Relaxed surfaces of LaAsS (Pnma)

Miller indices refer to the conventional cell with roughly a = 5.7 Å, b = 5.7 Å, c = 17.7 Å. A slab's termination, or an adsorbate's site, needn't be the most stable one. Unless it was free, the lattice is the bulk crystal's, which may come from another functional.

A (001) slab (8 As, 8 La and 8 S atoms), relaxed in r2SCAN+rVV10:
24
Lattice="5.7138 0 0 0 5.7235 0 0 0 31.0227" pbc="T T F"
S 4.285 2.82 7.786
S 1.428 5.686 7.828
La 1.428 2.814 8.488
La 4.285 5.675 8.633
As 0.179 4.071 11.082
As 2.677 4.071 11.082
As 3.034 1.639 11.156
As 5.536 1.639 11.156
La 1.428 0.053 13.645
La 4.285 2.923 13.75
S 4.285 0.043 14.33
S 1.428 2.909 14.415
S 1.428 0.047 16.607
S 4.285 2.905 16.693
La 4.285 0.061 17.272
La 1.428 2.915 17.378
As 0.179 1.209 19.94
As 2.677 1.209 19.94
As 3.034 4.5 19.866
As 5.536 4.5 19.866
La 4.285 2.814 22.39
La 1.428 5.675 22.535
S 1.428 2.824 23.195
S 4.285 5.682 23.236

A (101) slab (16 As, 16 La and 16 S atoms), relaxed in r2SCAN+rVV10:
48
Lattice="5.7138 0 0 0 18.4857 0 0 0 25.0767" pbc="T T F"
S 4.285 3.553 8.032
S 1.428 12.783 7.954
La 4.285 13.352 8.103
La 1.428 4.141 8.196
As 3.041 16.366 8.649
As 5.529 16.366 8.649
As 3.038 7.05 8.666
As 5.532 7.05 8.666
S 4.285 10.634 8.745
S 1.428 1.435 8.858
La 1.428 9.983 8.918
La 4.285 0.787 9.025
La 1.428 14.226 10.588
La 4.285 5.025 10.71
As 0.18 7.877 10.933
As 2.677 7.877 10.933
S 4.285 13.558 10.859
S 1.428 4.361 10.955
As 0.17 17.054 10.968
As 2.687 17.054 10.968
S 1.428 11.38 11.444
S 4.285 2.171 11.538
La 4.285 10.694 11.667
La 1.428 1.495 11.772
La 4.285 15.219 13.305
La 1.428 6.02 13.41
S 1.428 14.543 13.538
S 4.285 5.334 13.632
As 3.036 8.837 14.144
As 5.534 8.837 14.144
S 4.285 12.352 14.121
As 3.027 18.145 14.109
As 5.544 18.145 14.109
S 1.428 3.155 14.218
La 1.428 11.689 14.367
La 4.285 2.488 14.489
La 1.428 15.927 16.051
La 4.285 6.73 16.158
S 4.285 15.278 16.219
S 1.428 6.08 16.332
As 0.184 0.347 16.428
As 2.672 0.347 16.428
As 0.181 9.664 16.411
As 2.676 9.664 16.411
La 4.285 12.572 16.881
La 1.428 3.362 16.974
S 1.428 13.161 17.045
S 4.285 3.931 17.122

A (100) slab (16 As, 16 La and 16 S atoms), relaxed in r2SCAN+rVV10:
48
Lattice="5.7138 0 0 0 17.5773 0 0 0 26.6797" pbc="T T F"
As 3.039 8.767 7.923
As 5.532 8.767 7.923
S 1.428 14.399 8.9
S 4.285 3.19 8.987
La 1.428 11.366 8.981
S 4.285 12.095 9.021
S 1.428 5.477 9.136
La 4.285 6.192 9.098
La 4.285 14.828 9.183
La 1.428 2.743 9.285
As 0.168 8.82 10.326
As 2.689 8.82 10.326
As 3.038 0.041 10.627
As 5.533 0.041 10.627
La 4.285 11.276 11.814
S 1.428 12.002 11.839
S 4.285 5.573 11.943
La 1.428 6.294 11.925
S 4.285 14.266 11.893
La 1.428 14.944 11.856
La 4.285 2.628 11.983
S 1.428 3.305 12
As 0.173 17.544 13.063
As 2.684 17.544 13.063
As 3.03 8.756 13.617
As 5.54 8.756 13.617
La 1.428 11.416 14.697
S 4.285 12.093 14.68
S 1.428 14.362 14.737
S 4.285 3.213 14.841
S 1.428 5.477 14.786
La 4.285 6.155 14.824
La 4.285 15.082 14.755
La 1.428 2.488 14.865
As 0.181 8.83 16.052
As 2.676 8.83 16.052
As 3.024 0.031 16.353
As 5.546 0.031 16.353
La 4.285 11.531 17.395
La 1.428 6.039 17.496
S 4.285 14.266 17.544
La 1.428 14.981 17.581
La 4.285 2.577 17.699
S 1.428 3.307 17.659
S 1.428 11.978 17.693
S 4.285 5.61 17.78
As 0.182 17.556 18.757
As 2.675 17.556 18.757
